Relaxed structures from a DFT study of interstitial Ti at the Lomer edge dislocation in Si (Fd-3m)

They can include metastable forms and reference structures, such as a clean host or a free molecule. Learned potentials proposed many of the starting structures, and made any amorphous part.

The defect in the dipole's cell (Si560Ti, charge +2, net moment 0.1 μB), relaxed in r2SCAN:
561
Lattice="19.118 -19.3038 -1.9265 19.1181 19.3038 1.9234 0 0 15.3992" pbc="T T T"
Si 19.218 -17.232 0.008
Si 21.231 -15.851 0
Si 17.429 -15.802 0.011
Si 15.896 -11.672 -0.002
Si 19.641 -11.715 0.007
Si 23.472 -11.726 0
Si 12.127 -11.549 0
Si 25.449 -10.368 -0.001
Si 10.194 -10.288 -0.001
Si 14.052 -10.286 -0.002
Si 17.786 -10.309 -0.001
Si 21.561 -10.328 0.002
Si 8.265 -6.47 0
Si 12.107 -6.468 -0.001
Si 15.819 -6.303 -0.002
Si 19.523 -6.187 -0.003
Si 23.387 -6.164 -0.002
Si 27.323 -6.057 0.004
Si 31.255 -6.047 0
Si 10.187 -5.235 0
Si 6.482 -5.021 0
Si 13.893 -5.017 -0.001
Si 17.574 -4.807 -0.003
Si 21.388 -4.8 -0.002
Si 25.276 -4.74 0
Si 33.31 -4.74 0.006
Si 29.278 -4.604 0.017
Si 8.998 -1.243 0
Si 11.379 -1.242 0
Si 5.415 -0.763 0.001
Si 14.967 -0.761 -0.002
Si 1.556 -0.702 0.004
Si 18.84 -0.705 -0.002
Si 22.716 -0.665 -0.002
Si 31.823 -0.693 -0.016
Si 35.972 -0.628 0.008
Si 26.656 -0.543 0.004
Si 18.852 -18.586 1.924
Si 17.596 -14.459 1.937
Si 21.402 -14.486 1.926
Si 19.546 -13.087 1.928
Si 23.401 -13.129 1.924
Si 15.828 -12.985 1.922
Si 10.188 -9.007 1.923
Si 14.047 -9.003 1.923
Si 17.781 -8.974 1.923
Si 21.553 -8.942 1.925
Si 25.441 -8.938 1.926
Si 29.305 -8.933 1.924
Si 8.257 -7.744 1.925
Si 12.123 -7.743 1.924
Si 15.893 -7.614 1.923
Si 19.626 -7.553 1.923
Si 23.469 -7.562 1.924
Si 27.365 -7.495 1.93
Si 10.186 -3.99 1.925
Si 6.576 -3.72 1.925
Si 13.795 -3.717 1.923
Si 17.378 -3.452 1.921
Si 21.207 -3.43 1.922
Si 25.153 -3.342 1.924
Si 33.455 -3.349 1.928
Si 29.279 -3.141 1.938
Si 8.498 -2.475 1.925
Si 11.875 -2.474 1.925
Si 4.982 -2.095 1.925
Si 15.394 -2.091 1.923
Si 19.194 -2.046 1.923
Si 23.051 -2.017 1.923
Si 31.523 -1.962 1.939
Si 35.552 -2.004 1.916
Si 27.047 -1.898 1.926
Si 7.94 1.897 1.925
Si 12.444 1.897 1.924
Si 3.946 2.028 1.927
Si 16.445 2.022 1.924
Si 20.305 2.054 1.923
Si 24.106 2.099 1.924
Si 31.015 2.448 1.915
Si 27.627 2.479 1.921
Si 10.192 3.112 1.924
Si 6.049 3.349 1.925
Si 14.34 3.343 1.924
Si 18.29 3.437 1.924
Si 22.121 3.461 1.924
Si 25.705 3.724 1.922
Si 32.908 3.74 1.918
Si 29.331 3.977 1.914
Si 8.257 7.483 1.925
Si 12.128 7.482 1.924
Si 16.034 7.569 1.924
Si 19.875 7.562 1.924
Si 23.609 7.623 1.923
Si 27.384 7.741 1.919
Si 10.191 8.924 1.925
Si 14.053 8.933 1.924
Si 17.951 8.956 1.924
Si 21.72 8.985 1.924
Si 25.46 9.006 1.922
Si 23.675 12.993 1.924
Si 16.092 13.138 1.92
Si 19.971 13.11 1.925
Si 18.097 14.49 1.94
Si 21.923 14.489 1.926
Si 34.553 2.171 1.99
Si 19.203 -17.242 3.848
Si 21.22 -15.86 3.847
Si 17.397 -15.834 3.847
Si 15.894 -11.672 3.847
Si 19.637 -11.72 3.847
Si 23.469 -11.729 3.847
Si 12.123 -11.549 3.847
Si 25.447 -10.371 3.848
Si 10.192 -10.287 3.849
Si 14.05 -10.287 3.848
Si 17.783 -10.31 3.847
Si 21.558 -10.332 3.847
Si 8.266 -6.47 3.85
Si 12.108 -6.468 3.848
Si 15.82 -6.302 3.847
Si 19.525 -6.186 3.846
Si 23.393 -6.16 3.847
Si 31.268 -6.042 3.849
Si 10.188 -5.235 3.85
Si 13.893 -5.017 3.849
Si 17.575 -4.806 3.847
Si 21.392 -4.8 3.847
Si 25.284 -4.738 3.848
Si 8.996 -1.243 3.849
Si 11.377 -1.242 3.85
Si 5.409 -0.763 3.85
Si 14.967 -0.761 3.848
Si 18.841 -0.705 3.847
Si 22.718 -0.665 3.847
Si 35.905 -0.66 3.847
Si 31.946 -0.559 3.837
Si 26.661 -0.545 3.849
Si 7.542 0.548 3.849
Si 12.836 0.548 3.849
Si 3.604 0.673 3.85
Si 16.78 0.671 3.849
Si 20.658 0.713 3.848
Si 24.53 0.767 3.848
Si 28.12 1.244 3.845
Si 30.501 1.237 3.848
Si 10.193 4.572 3.849
Si 6.172 4.745 3.85
Si 14.215 4.74 3.849
Si 18.108 4.807 3.849
Si 21.925 4.816 3.848
Si 25.608 5.024 3.847
Si 33.016 5.033 3.85
Si 29.322 5.227 3.841
Si 8.232 6.037 3.849
Si 12.154 6.035 3.849
Si 16.107 6.167 3.849
Si 19.974 6.195 3.849
Si 23.681 6.312 3.849
Si 27.401 6.465 3.844
Si 31.233 6.48 3.848
Si 17.949 10.35 3.847
Si 21.718 10.321 3.848
Si 25.454 10.29 3.848
Si 14.051 10.367 3.849
Si 16.028 11.735 3.848
Si 23.61 11.679 3.849
Si 22.113 15.847 3.849
Si 18.28 15.883 3.847
Si 20.305 17.257 3.849
Si 27.337 -6.048 3.852
Si 6.483 -5.021 3.85
Si 33.333 -4.749 3.851
Si 29.296 -4.595 3.857
Si 1.541 -0.705 3.851
Si 34.089 0.759 3.853
Si 19.872 11.743 3.851
Si 12.122 11.813 3.852
Si 18.852 -18.586 5.772
Si 17.595 -14.46 5.757
Si 21.401 -14.486 5.769
Si 19.546 -13.088 5.767
Si 23.4 -13.13 5.77
Si 15.828 -12.985 5.772
Si 10.188 -9.008 5.773
Si 14.047 -9.003 5.772
Si 17.781 -8.974 5.771
Si 21.554 -8.941 5.769
Si 25.443 -8.938 5.771
Si 29.308 -8.931 5.772
Si 8.257 -7.744 5.775
Si 12.123 -7.742 5.774
Si 15.893 -7.614 5.772
Si 19.626 -7.553 5.771
Si 23.47 -7.561 5.77
Si 27.367 -7.495 5.771
Si 10.186 -3.99 5.774
Si 6.577 -3.72 5.775
Si 13.795 -3.717 5.773
Si 17.379 -3.452 5.771
Si 21.209 -3.43 5.771
Si 25.158 -3.34 5.771
Si 33.458 -3.347 5.772
Si 29.302 -3.122 5.772
Si 8.498 -2.476 5.774
Si 11.874 -2.474 5.775
Si 4.982 -2.095 5.775
Si 15.395 -2.091 5.773
Si 19.195 -2.046 5.773
Si 23.054 -2.017 5.772
Si 35.562 -2.02 5.772
Si 27.055 -1.896 5.772
Si 31.559 -1.907 5.771
Si 7.938 1.897 5.774
Si 12.443 1.897 5.774
Si 3.94 2.026 5.774
Si 16.444 2.023 5.773
Si 20.304 2.054 5.772
Si 24.104 2.098 5.772
Si 34.524 2.107 5.771
Si 27.626 2.478 5.771
Si 31.006 2.47 5.771
Si 10.191 3.112 5.774
Si 6.045 3.346 5.774
Si 14.34 3.343 5.774
Si 18.289 3.437 5.774
Si 22.12 3.461 5.774
Si 25.705 3.723 5.772
Si 32.922 3.725 5.771
Si 29.32 3.988 5.771
Si 8.256 7.482 5.774
Si 12.128 7.481 5.774
Si 16.034 7.57 5.774
Si 19.875 7.563 5.773
Si 23.608 7.625 5.773
Si 27.384 7.739 5.772
Si 10.191 8.923 5.775
Si 14.054 8.932 5.774
Si 17.951 8.958 5.773
Si 21.719 8.987 5.775
Si 25.46 9.004 5.773
Si 23.676 12.993 5.773
Si 16.107 13.133 5.775
Si 19.968 13.116 5.772
Si 18.101 14.504 5.772
Si 21.923 14.489 5.774
Si 19.217 -17.232 7.688
Si 21.23 -15.852 7.695
Si 17.428 -15.803 7.683
Si 15.896 -11.672 7.696
Si 19.641 -11.716 7.687
Si 23.471 -11.728 7.693
Si 12.127 -11.549 7.696
Si 25.448 -10.371 7.694
Si 10.194 -10.288 7.698
Si 14.052 -10.286 7.697
Si 17.785 -10.31 7.696
Si 21.561 -10.329 7.691
Si 8.265 -6.47 7.699
Si 12.108 -6.468 7.698
Si 15.82 -6.303 7.697
Si 19.525 -6.186 7.695
Si 23.392 -6.162 7.695
Si 27.337 -6.048 7.691
Si 31.267 -6.042 7.695
Si 10.188 -5.235 7.699
Si 6.483 -5.021 7.7
Si 13.893 -5.017 7.698
Si 17.575 -4.807 7.696
Si 21.392 -4.8 7.695
Si 25.284 -4.739 7.694
Si 33.333 -4.749 7.694
Si 29.296 -4.594 7.687
Si 8.996 -1.243 7.699
Si 11.377 -1.242 7.699
Si 5.409 -0.763 7.699
Si 14.967 -0.761 7.697
Si 1.541 -0.705 7.698
Si 18.841 -0.705 7.697
Si 22.718 -0.665 7.696
Si 35.905 -0.66 7.696
Si 31.946 -0.559 7.705
Si 26.661 -0.545 7.694
Si 7.542 0.548 7.699
Si 12.836 0.548 7.699
Si 3.604 0.673 7.699
Si 16.78 0.671 7.698
Si 20.658 0.713 7.698
Si 24.53 0.767 7.697
Si 34.089 0.759 7.69
Si 28.12 1.244 7.696
Si 30.501 1.237 7.695
Si 10.193 4.572 7.698
Si 6.171 4.744 7.697
Si 14.216 4.74 7.699
Si 18.108 4.807 7.699
Si 21.924 4.817 7.698
Si 25.608 5.024 7.696
Si 33.016 5.033 7.692
Si 29.322 5.227 7.701
Si 8.232 6.036 7.698
Si 12.154 6.034 7.698
Si 16.107 6.168 7.699
Si 19.973 6.197 7.699
Si 23.681 6.312 7.698
Si 27.401 6.465 7.7
Si 31.232 6.48 7.695
Si 17.953 10.347 7.699
Si 21.716 10.325 7.698
Si 25.454 10.29 7.698
Si 14.055 10.366 7.699
Si 16.034 11.73 7.699
Si 19.87 11.748 7.699
Si 23.61 11.679 7.698
Si 12.127 11.814 7.698
Si 22.114 15.846 7.698
Si 18.287 15.872 7.698
Si 20.305 17.254 7.698
Si 18.892 -18.556 9.627
Si 21.411 -14.479 9.617
Si 17.618 -14.437 9.6
Si 19.562 -13.07 9.612
Si 23.407 -13.125 9.619
Si 15.834 -12.982 9.623
Si 10.189 -9.008 9.623
Si 14.048 -9.003 9.622
Si 17.782 -8.975 9.62
Si 21.551 -8.945 9.619
Si 25.441 -8.939 9.618
Si 29.305 -8.933 9.619
Si 8.257 -7.744 9.624
Si 12.124 -7.742 9.623
Si 15.893 -7.614 9.622
Si 19.626 -7.553 9.62
Si 23.468 -7.564 9.619
Si 27.364 -7.496 9.613
Si 10.186 -3.99 9.624
Si 6.576 -3.72 9.624
Si 13.796 -3.718 9.623
Si 17.378 -3.452 9.621
Si 21.207 -3.431 9.62
Si 25.153 -3.343 9.618
Si 33.456 -3.349 9.616
Si 29.279 -3.141 9.606
Si 8.498 -2.475 9.624
Si 11.875 -2.474 9.624
Si 4.982 -2.095 9.624
Si 15.394 -2.091 9.622
Si 19.194 -2.046 9.622
Si 23.051 -2.017 9.62
Si 31.526 -1.96 9.605
Si 35.553 -2.004 9.627
Si 27.047 -1.898 9.617
Si 7.94 1.897 9.623
Si 12.444 1.897 9.623
Si 3.946 2.028 9.622
Si 16.445 2.023 9.623
Si 20.305 2.054 9.622
Si 24.105 2.099 9.62
Si 34.551 2.169 9.554
Si 31.014 2.448 9.627
Si 27.626 2.479 9.62
Si 10.192 3.112 9.623
Si 6.049 3.348 9.622
Si 14.341 3.343 9.624
Si 18.29 3.437 9.624
Si 22.12 3.461 9.623
Si 25.705 3.724 9.622
Si 32.908 3.74 9.623
Si 29.331 3.978 9.629
Si 8.257 7.482 9.622
Si 12.129 7.481 9.623
Si 16.035 7.569 9.624
Si 19.875 7.563 9.625
Si 23.609 7.624 9.622
Si 27.384 7.741 9.624
Si 10.192 8.923 9.622
Si 14.054 8.932 9.623
Si 17.951 8.958 9.625
Si 21.719 8.986 9.623
Si 25.46 9.006 9.624
Si 23.675 12.993 9.623
Si 16.107 13.133 9.622
Si 19.968 13.116 9.625
Si 18.101 14.504 9.625
Si 21.923 14.489 9.623
Si 19.264 -17.22 11.547
Si 21.26 -15.84 11.547
Si 17.519 -15.749 11.544
Si 15.899 -11.669 11.547
Si 19.639 -11.718 11.547
Si 23.472 -11.726 11.546
Si 12.126 -11.548 11.547
Si 25.449 -10.368 11.546
Si 10.194 -10.287 11.548
Si 14.053 -10.286 11.547
Si 17.787 -10.307 11.547
Si 21.56 -10.33 11.546
Si 8.265 -6.47 11.549
Si 12.107 -6.469 11.548
Si 15.819 -6.303 11.547
Si 19.523 -6.188 11.545
Si 23.386 -6.165 11.544
Si 27.323 -6.058 11.539
Si 31.256 -6.047 11.544
Si 10.187 -5.235 11.549
Si 6.483 -5.021 11.549
Si 13.893 -5.017 11.548
Si 17.574 -4.807 11.546
Si 21.388 -4.801 11.545
Si 25.275 -4.741 11.542
Si 33.31 -4.74 11.539
Si 29.278 -4.605 11.526
Si 8.998 -1.243 11.548
Si 11.379 -1.242 11.549
Si 5.415 -0.763 11.548
Si 14.967 -0.761 11.547
Si 1.556 -0.703 11.544
Si 18.84 -0.705 11.546
Si 22.716 -0.665 11.545
Si 35.97 -0.629 11.535
Si 26.655 -0.543 11.538
Si 7.547 0.549 11.549
Si 12.836 0.548 11.548
Si 3.616 0.679 11.549
Si 16.78 0.671 11.548
Si 20.657 0.713 11.547
Si 24.528 0.767 11.545
Si 34.25 0.954 11.53
Si 28.117 1.244 11.545
Si 30.501 1.202 11.549
Si 10.195 4.572 11.548
Si 6.176 4.746 11.547
Si 14.217 4.74 11.549
Si 18.109 4.807 11.549
Si 21.927 4.815 11.548
Si 25.61 5.024 11.547
Si 33.02 5.037 11.549
Si 8.235 6.037 11.547
Si 12.155 6.035 11.548
Si 16.108 6.167 11.549
Si 19.976 6.195 11.549
Si 23.683 6.312 11.548
Si 27.405 6.463 11.55
Si 31.236 6.483 11.545
Si 21.718 10.321 11.548
Si 25.452 10.292 11.548
Si 14.051 10.367 11.548
Si 16.027 11.735 11.549
Si 19.872 11.743 11.547
Si 23.608 11.68 11.548
Si 12.121 11.813 11.545
Si 22.113 15.846 11.547
Si 18.281 15.883 11.55
Si 20.305 17.257 11.547
Si 31.826 -0.687 11.56
Si 29.328 5.227 11.551
Si 17.949 10.35 11.551
Si 18.893 -18.554 13.469
Si 21.411 -14.478 13.477
Si 17.618 -14.439 13.491
Si 19.561 -13.07 13.481
Si 23.408 -13.124 13.474
Si 15.834 -12.982 13.471
Si 10.189 -9.008 13.473
Si 14.048 -9.003 13.472
Si 17.782 -8.974 13.472
Si 21.552 -8.944 13.472
Si 25.442 -8.937 13.472
Si 29.305 -8.932 13.472
Si 8.257 -7.744 13.475
Si 12.124 -7.742 13.473
Si 15.893 -7.614 13.472
Si 19.626 -7.553 13.471
Si 23.468 -7.562 13.471
Si 27.366 -7.492 13.472
Si 10.186 -3.991 13.474
Si 6.578 -3.721 13.474
Si 13.795 -3.718 13.473
Si 17.376 -3.453 13.471
Si 21.2 -3.433 13.47
Si 25.13 -3.351 13.471
Si 33.368 -3.354 13.472
Si 29.168 -3.188 13.47
Si 8.499 -2.475 13.474
Si 11.875 -2.475 13.474
Si 4.986 -2.092 13.474
Si 15.393 -2.091 13.472
Si 19.19 -2.046 13.472
Si 23.04 -2.017 13.471
Si 31.359 -2.041 13.471
Si 35.662 -2.027 13.472
Si 27.003 -1.89 13.471
Ti 33.689 -0.517 13.477
Si 7.947 1.897 13.474
Si 12.446 1.897 13.473
Si 3.963 2.029 13.474
Si 16.447 2.023 13.473
Si 20.309 2.054 13.472
Si 24.114 2.098 13.472
Si 34.674 2.262 13.471
Si 31.039 2.425 13.472
Si 27.641 2.481 13.471
Si 10.196 3.112 13.473
Si 14.342 3.344 13.474
Si 6.059 3.35 13.473
Si 18.293 3.437 13.474
Si 22.126 3.46 13.474
Si 25.715 3.724 13.472
Si 32.93 3.731 13.471
Si 29.358 3.969 13.471
Si 8.257 7.483 13.473
Si 12.128 7.482 13.473
Si 16.034 7.569 13.474
Si 19.875 7.562 13.474
Si 23.609 7.624 13.473
Si 27.383 7.743 13.471
Si 10.191 8.924 13.472
Si 14.053 8.933 13.473
Si 17.951 8.957 13.474
Si 21.719 8.986 13.473
Si 25.458 9.007 13.473
Si 23.675 12.994 13.473
Si 16.092 13.138 13.477
Si 19.971 13.11 13.472
Si 18.097 14.49 13.457
Si 21.923 14.49 13.472
Si 7.547 0.549 15.399
Si 12.836 0.548 15.399
Si 3.616 0.679 15.4
Si 16.78 0.671 15.398
Si 20.657 0.713 15.398
Si 24.528 0.767 15.399
Si 34.255 0.958 15.413
Si 28.118 1.244 15.396
Si 30.502 1.2 15.394
Si 10.195 4.573 15.398
Si 6.176 4.746 15.4
Si 14.216 4.74 15.399
Si 18.109 4.807 15.398
Si 21.927 4.815 15.398
Si 25.611 5.023 15.396
Si 33.019 5.037 15.392
Si 29.328 5.227 15.39
Si 8.235 6.038 15.399
Si 12.155 6.035 15.398
Si 16.108 6.167 15.399
Si 19.975 6.195 15.399
Si 23.683 6.311 15.397
Si 27.404 6.463 15.393
Si 31.236 6.484 15.397
Si 17.949 10.348 15.399
Si 21.717 10.322 15.398
Si 25.452 10.292 15.397
Si 14.05 10.366 15.398
Si 16.028 11.732 15.398
Si 19.87 11.743 15.398
Si 23.608 11.681 15.398
Si 12.121 11.815 15.398
Si 18.34 15.828 15.398
Si 22.12 15.843 15.398
Si 20.32 17.266 15.398
